Relaxed structures: amorphous Sb27As18Te55

A learned potential made each cell by melting and quenching, and DFT then relaxed it at 0 K.

A cell of the glass, with its volume free (As18Sb26Te54), relaxed in r2SCAN+rVV10:
98
Lattice="14.8785 0 0 0 14.8785 0 0 0 14.8785" pbc="T T T"
Te 0.177 4.94 0.204
Sb 14.4 13.044 0.186
As 4.284 10.715 0.346
Te 9.994 6.148 0.426
Te 12.175 9.268 0.477
As 11.965 11.848 0.477
Te 8.647 3.69 0.634
Te 3.021 14.171 0.732
Te 6.475 12.092 0.77
Te 1.259 8.642 0.93
Sb 8.686 10.22 0.918
Sb 2.573 3.214 0.969
Sb 5.991 4.579 0.989
Te 5.419 1.669 1.093
Te 7.17 7.76 1.328
Te 12.928 0.356 2.135
Te 12.899 4.381 2.109
Sb 10.44 13.877 2.173
Te 0.166 11.443 2.745
Te 1.226 1.782 2.989
Te 5.147 8.832 2.966
Te 8.96 1.095 3.53
Sb 12.558 9.769 3.467
Sb 1.954 8.297 3.644
Te 2.831 5.588 3.904
Sb 6.453 13.377 3.939
As 14.715 3.821 3.959
Te 10.134 7.863 4.126
Te 8.575 11.482 4.074
Te 14.092 7.481 4.206
Te 7.354 5.077 4.27
Te 13.467 13.316 4.254
Te 4.199 11.681 4.514
Te 11.03 3.961 4.571
Te 4.835 2.208 4.737
Sb 5.126 6.789 5.028
Te 2.433 13.739 5.115
As 13.088 2.465 5.352
Sb 9.697 14.342 5.728
Sb 7.544 9.406 5.8
As 6.871 3.205 6.072
Sb 11.423 6.425 6.093
Te 12.954 11.022 6.361
Te 1.641 2.32 6.738
Te 7.089 13.902 6.687
Sb 3.875 0.571 6.839
As 0.255 9.725 6.973
As 5.398 4.803 7.282
Sb 0.977 6.127 7.447
Te 10.258 1.466 7.628
Te 5.662 10.642 7.586
Te 13.305 3.738 7.678
Te 9.225 5.114 7.793
As 7.114 6.656 7.786
Te 3.253 7.858 7.781
Te 9.525 9.412 7.786
Te 13.896 14.354 7.936
As 14.147 7.96 8.516
Te 1.54 11.32 8.638
As 10.673 12.583 8.593
Sb 0.17 1.875 9.076
As 11.634 14.787 9.227
Te 4.721 3.414 9.416
Sb 7.512 10.2 9.665
Te 6.832 1.632 9.766
As 10.956 5.587 9.852
Sb 5.373 14.025 9.919
Te 1.527 4.848 9.957
Te 6.391 7.199 10.249
Te 12.307 11.159 10.186
Te 8.643 13.045 10.23
As 0.425 8.949 10.46
Sb 14.67 12.74 10.536
Sb 2.829 7.71 10.59
Te 2.672 0.006 10.654
Te 10.589 7.933 10.929
Sb 13.822 5.279 11.142
Te 4.172 10.273 11.123
Te 10.919 2.102 11.608
As 9.627 4.481 11.621
As 3.246 2.013 12.311
Sb 8.309 7.202 12.441
Te 14.307 7.596 12.546
Te 6.052 13.671 12.637
Te 12.966 14.572 12.727
Te 8.382 10.097 12.914
Sb 14.323 3.101 13.033
Sb 10.817 12.724 13.05
Sb 5.857 1.775 13.093
Te 0.482 11.095 13.122
Te 5.269 4.819 13.173
As 11.381 5.224 13.223
Sb 3.254 12.381 13.268
Sb 5.251 8.924 13.483
As 11.813 2.865 13.966
As 1.846 1.188 14.196
Te 3.194 7.105 14.381
Te 9.234 14.603 14.628

A cell of the glass, with its volume free (As18Sb28Te56), relaxed in r2SCAN+rVV10:
102
Lattice="15.2002 0 0 0 15.2002 0 0 0 15.2002" pbc="T T T"
Te 15.108 1.726 0.231
Sb 3.711 6.406 0.153
Te 9.494 10.218 0.201
As 13.874 13.037 0.539
Te 8.241 5.768 0.708
Sb 8.157 0.119 0.764
Te 2.04 8.556 0.868
Te 4.265 11.981 0.878
Te 9.878 3.583 1.372
Sb 13.292 0.231 1.793
Sb 6.299 10.222 1.782
Te 5.419 14.888 1.968
Te 0.288 11.803 2.154
Te 4.315 2.522 2.413
Sb 10.918 11.287 2.407
Te 3.399 5.364 2.713
Te 11.557 7.044 2.735
Te 9.748 13.836 2.725
Te 1.813 13.999 2.831
As 8.145 2.463 3.011
Sb 8.766 7.748 3.02
Sb 0.649 2.865 3.085
As 6.764 4.565 3.539
Te 15.17 7.096 3.465
Te 4.419 8.988 3.528
As 13.292 8.882 3.597
Te 13.204 3.405 3.727
As 15.121 0.335 3.841
Te 10.065 2.063 4.736
As 8.688 5.596 4.676
Te 9.73 10.089 4.731
As 3.837 11.579 4.842
Te 7.275 12.355 4.847
Te 6.367 14.997 5.285
Te 13.709 12.485 5.422
Te 5.717 3.294 5.598
Te 1.75 4.001 5.701
Sb 14.316 5.423 5.685
Sb 6.256 8.814 5.724
Te 1.785 10.087 5.703
Te 11.408 6.588 6.057
Sb 12.559 14.991 6.081
Te 2.761 13.934 6.248
Sb 12.77 9.102 6.342
Te 4.163 7.151 6.632
As 5.558 11.257 6.611
Te 10.105 13.652 6.715
Sb 8.539 0.817 6.81
Te 0.537 1.781 6.966
As 8.056 6.266 6.98
As 5.826 5.206 7.421
Sb 0.711 12.195 7.355
Te 15.002 7.823 7.455
As 9.288 4.217 7.813
As 3.939 0.145 8.288
Te 13.166 3.753 8.332
As 11.258 5.573 8.522
Te 13.915 14.929 8.578
Sb 12.116 12.183 8.796
As 5.666 13.714 8.963
Te 10.493 9.821 9.099
Te 3.205 10.759 9.098
Te 2.869 4.478 9.17
Sb 6.154 2.667 9.254
Te 7.009 8.873 9.579
Sb 2.645 7.953 9.673
Te 11.63 1.391 9.796
Sb 0.801 2.626 9.812
As 5.23 6.996 9.854
As 8.127 4.324 10.018
Te 7.311 0.244 10.206
Te 14.234 11.07 10.303
Te 2.449 0.284 10.447
Te 10.552 13.89 10.661
Te 13.73 6.987 10.892
Sb 4.485 12.377 11.057
Sb 4.383 3.509 11.416
Sb 12.154 9.382 11.418
Te 9.489 2.628 11.527
Te 6.689 10.694 11.637
Sb 11.388 5.249 11.728
Te 5.717 5.89 12.174
Te 14.342 14.547 12.224
Te 9.696 7.402 12.304
Te 2.127 7.82 12.409
Te 0.762 3.896 12.578
Sb 5.615 14.95 12.992
Sb 13.555 2.3 13.142
Te 1.109 11.457 13.092
Sb 11.804 13.532 13.173
Sb 14.776 6.711 13.549
Te 6.575 2.28 13.964
Te 7.679 13.308 14.026
Sb 3.419 10.137 14.119
Te 10.961 0.752 14.275
As 0.593 13.746 14.326
Te 12.346 4.838 14.371
Te 13.448 9.182 14.483
Sb 3.82 2.445 14.878
Sb 11.008 7.779 14.95
Te 6.087 8.117 15.055
As 3.847 14.931 15.065

A cell of the glass, with its volume free (As18Sb26Te54), relaxed in r2SCAN+rVV10:
98
Lattice="14.822 0 0 0 14.822 0 0 0 14.822" pbc="T T T"
Te 11.574 12.951 0
Sb 11.515 8.229 0.22
Sb 2.611 10.948 0.153
Sb 6.115 14.076 0.514
As 7.794 11.174 0.71
Te 4.979 1.85 0.908
Te 12.71 5.693 0.948
Sb 0.994 7.131 0.887
Te 0.136 9.891 1.113
Sb 10.311 1.579 1.346
Te 5.781 5.24 1.41
Te 1.66 13.609 1.606
Te 9.285 7.699 1.874
Sb 5.457 8.122 1.873
Sb 14.097 0.818 2.393
Te 1.286 2.873 2.646
Sb 8.278 4.765 2.727
Te 4.132 10.93 2.675
As 9.005 10.698 2.799
Te 7.946 1.963 3.12
Sb 3.378 0.938 3.21
Te 12.332 12.908 3.383
Te 12.031 2.533 3.514
Te 9.552 13.198 3.538
Te 2.98 6.713 3.891
Sb 13.302 5.877 4.11
Te 13.135 8.762 4.07
Sb 2.045 9.492 4.141
Te 0.811 12.511 4.217
Te 6.086 14.066 4.402
Te 7.102 10.06 4.466
Te 4.726 3.059 4.881
Te 10.698 5.35 5.029
Te 6.876 5.729 5.249
Sb 9.133 7.815 5.407
As 2.434 14.116 5.564
As 4.279 12.482 5.875
Sb 1.976 3.725 5.975
Te 11.386 9.599 6.026
Te 9.554 0.792 6.116
Sb 12.278 13.252 6.231
Te 13.902 0.803 6.46
As 3.18 6.173 6.466
As 7.043 14.816 6.726
Te 2.872 9.919 6.841
Te 8.56 11.617 6.783
Te 14.137 5.122 6.864
Te 14.45 11.597 6.924
Sb 8.086 3.728 7.008
As 5.833 2.18 7.181
Te 0.973 7.392 7.296
Sb 5.724 8.664 7.425
Sb 1.082 14.268 7.904
Te 11.619 3.445 8.091
Te 8.521 7.921 8.204
Te 2.384 2.151 8.285
Te 4.748 13.082 8.398
Sb 6.687 11.007 8.85
Sb 10.141 0.42 8.898
Te 10.34 12.364 8.898
Te 5.024 5.106 8.97
Te 12.577 7.307 9.27
As 7.655 4.855 9.491
As 4.718 7.645 9.716
Te 7.458 0.671 9.818
Te 13.47 2.229 9.907
Sb 10.83 5.3 10.204
Sb 14.705 9.573 10.257
Te 0.824 4.975 10.518
Sb 10.865 9.312 10.645
As 8.418 2.871 10.861
As 6.813 7.814 11.043
As 13.097 12.498 11.134
Te 0.962 0.364 11.375
Te 4.51 2.231 11.614
Te 1.427 7.538 11.584
Te 1.809 11.277 11.627
Sb 3.898 4.981 11.997
Te 9.299 11.783 12.003
Te 11.974 3.378 12.065
As 12.928 10.233 12.122
As 11.247 13.659 12.336
Te 6.053 9.928 12.401
Te 10.09 7.381 12.651
As 0.112 13.092 12.706
Te 6.423 5.999 13.015
Te 4.435 13.506 13.13
Sb 0.001 4.235 13.181
Sb 7.292 2.889 13.358
As 14.32 6.852 13.521
Sb 2.907 1.13 13.686
Te 8.32 0.238 13.859
As 9.964 10.859 14.372
Te 2.633 4.365 14.529
Te 3.536 8.093 14.495
Te 13.18 1.044 14.556
Te 9.697 4.009 14.707
As 7.338 8.861 14.805

A cell of the glass, with its volume free (As18Sb28Te56), relaxed in r2SCAN+rVV10:
102
Lattice="15.1658 0 0 0 15.1658 0 0 0 15.1658" pbc="T T T"
Te 6.718 7.229 0.075
Te 7.421 12.801 0.432
Sb 9.615 7.056 0.577
Te 5.363 1.225 0.671
Te 2.375 14 0.702
As 7.942 0.785 0.775
Sb 5.639 4.742 0.912
Te 12.059 0.368 1.102
Te 14.633 11.294 1.093
Te 12.876 7.161 1.32
As 8.681 4.196 1.641
Te 9.901 12.601 1.729
Te 0.145 4.168 1.763
Sb 12.323 10.014 2.313
Te 3.814 6.204 2.506
Sb 4.562 13.834 2.476
Te 11.173 4.096 2.613
Te 1.028 8.243 2.676
As 8.127 2.014 2.925
Te 9.159 8.919 2.872
Te 2.018 2.529 3.057
Sb 6.247 8.042 3.128
Te 4.365 10.902 3.114
Sb 10.711 1.406 3.39
Sb 0.682 0.111 3.602
As 8.448 11.845 3.805
As 12.969 6.602 3.895
Te 12.354 12.651 3.94
Sb 0.431 5.843 4.053
Te 7.227 5.586 4.271
Te 7.577 14.35 4.405
Sb 9.949 6.62 4.506
As 13.381 8.947 4.604
Te 3.217 14.841 4.744
Te 0.656 11.539 4.809
Sb 2.523 9.417 4.901
Sb 5.803 11.414 5.81
Sb 10.373 11.918 5.771
Te 6.188 8.655 6.063
Te 11.155 9.027 6.138
Te 6.004 1.884 6.22
Te 10.28 3.9 6.246
As 13.129 1.962 6.31
Te 15.112 0.255 6.383
Te 3.444 4.97 6.368
Te 9.418 15.038 6.526
Te 0.731 7.711 6.798
Te 14.456 11.574 7.243
Sb 3.469 2.35 7.347
Te 14.515 3.97 7.36
Sb 7.448 4.057 7.359
Sb 12.708 6.266 7.423
Te 3.7 10.843 7.715
Te 7.717 11.598 8.248
Te 11.78 1.087 8.475
Sb 1.967 5.818 8.586
Te 2.487 13.135 8.63
As 7.87 14.222 8.561
As 10.842 4.749 8.702
Sb 0.279 9.546 8.948
Te 9.011 6.614 9.067
As 5.467 5.189 9.24
As 13.237 14.138 9.334
Te 11.221 12.379 9.526
Te 8.187 2.711 9.728
Te 13.212 7.916 9.73
Te 4.072 7.314 9.81
Te 3.993 3.176 10.039
Sb 4.743 14.391 9.999
Te 0.695 0.881 10.065
As 9.705 14.408 10.267
Sb 5.754 11.613 10.61
Sb 13.278 3.846 10.922
Te 15.046 12.087 11.044
Sb 7.431 5.269 11.089
Te 7.108 8.324 11.518
Sb 9.924 8.184 11.796
Sb 0.748 3.056 11.93
As 8.098 11.578 11.949
Sb 13.772 14.709 11.955
Te 11.689 1.784 12.125
Sb 12.71 10.854 12.069
Te 6.763 0.399 12.198
Te 2.959 14.967 12.188
Te 0.715 6.582 12.362
As 8.793 13.864 12.573
As 1.745 10.273 12.894
Te 10.085 5.571 13.011
Te 13.184 5.765 13.027
As 4.901 11.876 13.378
Te 11.895 13.007 13.623
Te 3.668 8.513 13.709
Te 3.844 4.416 13.918
As 5 14.451 13.855
As 6.974 10.725 14.013
Te 14.728 9.387 14.122
Te 15.133 1.747 14.331
Te 10.232 9.466 14.357
Te 8.849 2.857 14.51
Sb 12.459 2.729 14.744
Sb 2.096 6.407 14.943
Sb 2.953 11.123 15.158

A cell of the glass, with its volume free (As18Sb26Te54), relaxed in r2SCAN+rVV10:
98
Lattice="14.9375 0 0 0 14.9375 0 0 0 14.9375" pbc="T T T"
Te 13.391 6.577 0.148
As 0.826 7.714 0.052
Te 4.215 8.581 0.507
Te 11.782 8.858 0.686
As 14.013 14.896 0.663
As 12.018 13.455 0.927
Te 4.991 12.591 1.006
As 7.177 10.047 1.079
Sb 7.634 13.823 1.186
Te 2.571 0.033 1.501
Te 9.195 2.114 1.479
Te 8.169 7.641 1.528
Te 3.593 3.859 1.554
Sb 5.634 6.308 1.642
Te 0.698 12.833 1.83
Sb 1.204 2.508 2.102
As 1.535 8.953 2.133
Te 9.007 11.499 2.321
Sb 5.068 10.13 2.74
Te 7.512 4.032 2.976
Te 14.097 10.04 2.965
As 11.382 14.694 3.019
As 13.597 0.851 3.056
As 12.782 3.198 3.141
Sb 5.225 2.204 3.414
As 2.001 6.896 3.469
Te 10.833 6.516 3.686
Te 7.539 14.818 3.928
Te 14.395 6.747 4.024
Te 5.622 7.402 4.363
Te 2.628 0.775 4.471
Te 10.634 2.722 4.614
Sb 11.034 9.147 4.748
Sb 6.768 12.341 4.967
Te 11.975 13.067 5.005
Sb 14.861 13.652 4.987
Te 14.296 4.153 5.134
As 3.239 8.083 5.352
Te 0.074 10.705 5.488
As 8.506 9.417 5.742
Te 5.219 3.433 6.04
Sb 11.314 5.282 6.204
As 8.936 11.76 6.421
Te 14.202 1.29 6.645
Te 8.442 5.314 6.709
Sb 3.154 11.747 6.731
Sb 11.446 1.028 6.854
Te 2.759 2.419 6.931
As 2.967 6.338 7.129
Te 5.363 13.556 7.139
Te 12.04 8.088 7.168
Te 1.16 13.503 7.714
Te 8.133 0.948 7.957
Sb 9.146 8.109 8.009
Te 6.123 8.898 8.253
Te 1.18 7.717 8.53
Te 14.162 5.666 8.634
As 5.027 6.453 8.567
Te 11.482 3.178 8.908
Sb 7.832 11.976 8.886
Sb 3.555 0.558 9.09
Te 11.83 13.756 9.105
Sb 8.696 3.683 9.153
Te 3.06 10.349 9.185
As 9.18 14.227 9.704
Te 9.911 10.283 9.86
As 13.948 10.474 9.947
As 14.682 2.069 10.202
Te 5.421 2.403 10.299
Te 2.409 4.612 10.389
Sb 1.187 11.988 10.64
Te 9.947 6.25 10.747
Sb 3.931 7.195 10.994
Te 6.387 8.995 11.08
Sb 14.647 4.601 11.246
Sb 12.111 11.915 11.299
Te 4.739 13.226 11.291
Te 1.773 0.878 11.362
Sb 12.7 0.872 11.642
Te 13.942 8.479 11.637
Sb 6.953 14.841 11.966
Te 9.229 2.378 12.133
As 11.003 4.394 12.316
Sb 3.732 3.179 12.496
Te 14.109 13.601 12.719
Te 5.474 5.587 12.841
Te 2.332 10.462 12.794
Sb 8.526 7.37 13.097
Te 8.188 12.465 13.127
Sb 5.608 11.265 13.201
Te 10.435 9.509 13.301
Sb 14.724 9.941 13.936
Te 5.757 1.092 14.287
Te 12.787 2.258 14.282
Te 10.476 0.082 14.387
Sb 7.653 3.333 14.382
Te 0.384 3.642 14.421
Te 10.069 5.461 14.55

A cell of the glass, with its volume free (As18Sb28Te56), relaxed in r2SCAN+rVV10:
102
Lattice="15.1923 0 0 0 15.1923 0 0 0 15.1923" pbc="T T T"
Te 9.198 9.997 0.09
Te 11.596 7.076 0.226
As 8.21 12.41 0.223
Te 2.473 2.494 0.33
As 5.712 11.99 0.297
Te 0.521 8.046 0.508
Te 1.464 12.291 0.522
Te 8.226 0.369 1.014
Te 14.353 15.099 1.079
As 15.103 4.736 1.369
Te 12.87 10.848 1.408
Sb 4.317 0.697 1.475
As 12.693 1.932 1.649
Te 4.425 8.55 1.655
Sb 8.256 5.651 1.865
Te 6.309 3.641 2.011
As 13.697 6.602 2.245
Sb 0.318 10.404 2.338
Te 11.374 13.76 2.438
Sb 8.593 12.718 2.909
Te 2.774 14.06 3.125
Te 9.119 1.888 3.175
As 14.144 3.222 3.163
Te 11.995 4.717 3.4
Sb 0.232 0.114 3.64
Te 9.502 10.062 3.629
As 11.518 0.902 3.665
Te 5.773 12.143 3.73
Te 3.797 10.102 3.849
As 12.093 10.311 3.94
Te 2.469 2.826 4.068
Sb 4.783 5.097 4.117
Te 0.812 6.59 4.056
Te 6.975 7.085 4.142
Te 14.783 12.648 4.632
As 12.139 12.662 4.769
Te 5.954 0.959 5.376
Sb 8.972 5.045 5.552
Te 11.177 6.959 5.632
As 6.267 3.492 5.731
Sb 3.187 0.666 5.797
Sb 14.707 8.067 6.11
Sb 1.335 4.36 6.338
Te 8.911 13.415 6.308
Sb 7.043 11.243 6.438
Te 14.264 2.518 6.625
Te 3.911 6.302 6.847
Te 1.669 9.802 6.807
Te 10.353 2.672 6.948
Te 4.594 12.521 7.201
Te 11.961 10.403 7.354
As 10.077 8.548 7.505
Sb 12.644 4.523 7.772
Te 2.811 2.451 8.049
Sb 5.179 4.158 8.1
Te 7.931 5.835 8.089
Te 12.908 14.46 8.346
Te 14.996 6.369 8.366
Sb 10.501 12.579 8.575
Te 1.486 13.761 8.582
Sb 2.403 8.43 9.176
Te 8.18 10.706 9.211
Te 7.872 1.181 9.285
As 15.037 11.835 9.3
Sb 9.332 3.552 9.438
Te 5.146 9.081 9.449
Te 10.818 7.137 9.664
Sb 0.021 2.062 9.933
Sb 4.682 11.826 9.946
As 7.067 13.046 9.869
Sb 13.138 8.659 10.136
Te 4.528 0.289 10.329
Te 12.71 3.329 10.446
Sb 13.516 13.431 10.894
Te 1.221 10.317 11.022
Sb 2.523 13.7 11.163
Te 1.655 4.029 11.355
Te 6.449 4.717 11.456
As 10.095 14.136 11.598
Te 11.612 10.607 11.788
Te 0.023 0.212 12.148
Sb 7.197 0.88 12.067
Te 14.223 6.937 12.128
As 7.759 13.431 12.197
As 9.887 1.323 12.392
Te 8.979 9.889 12.48
Sb 3.269 2.107 12.644
Sb 8.539 5.929 12.914
Te 3.582 7.019 12.856
Sb 11.938 5.205 13.318
Te 5.559 10.593 13.269
As 5.509 3.381 13.488
Te 14.787 11.846 13.721
Te 11.262 13.586 13.877
Sb 13.505 8.967 14.109
Te 14.078 3.694 14.358
Sb 3.12 9.385 14.361
Te 4.794 14.258 14.373
Te 9.418 3.843 14.579
As 10.476 0.758 14.703
Sb 4.407 5.329 15.023
Te 6.823 7.044 14.958
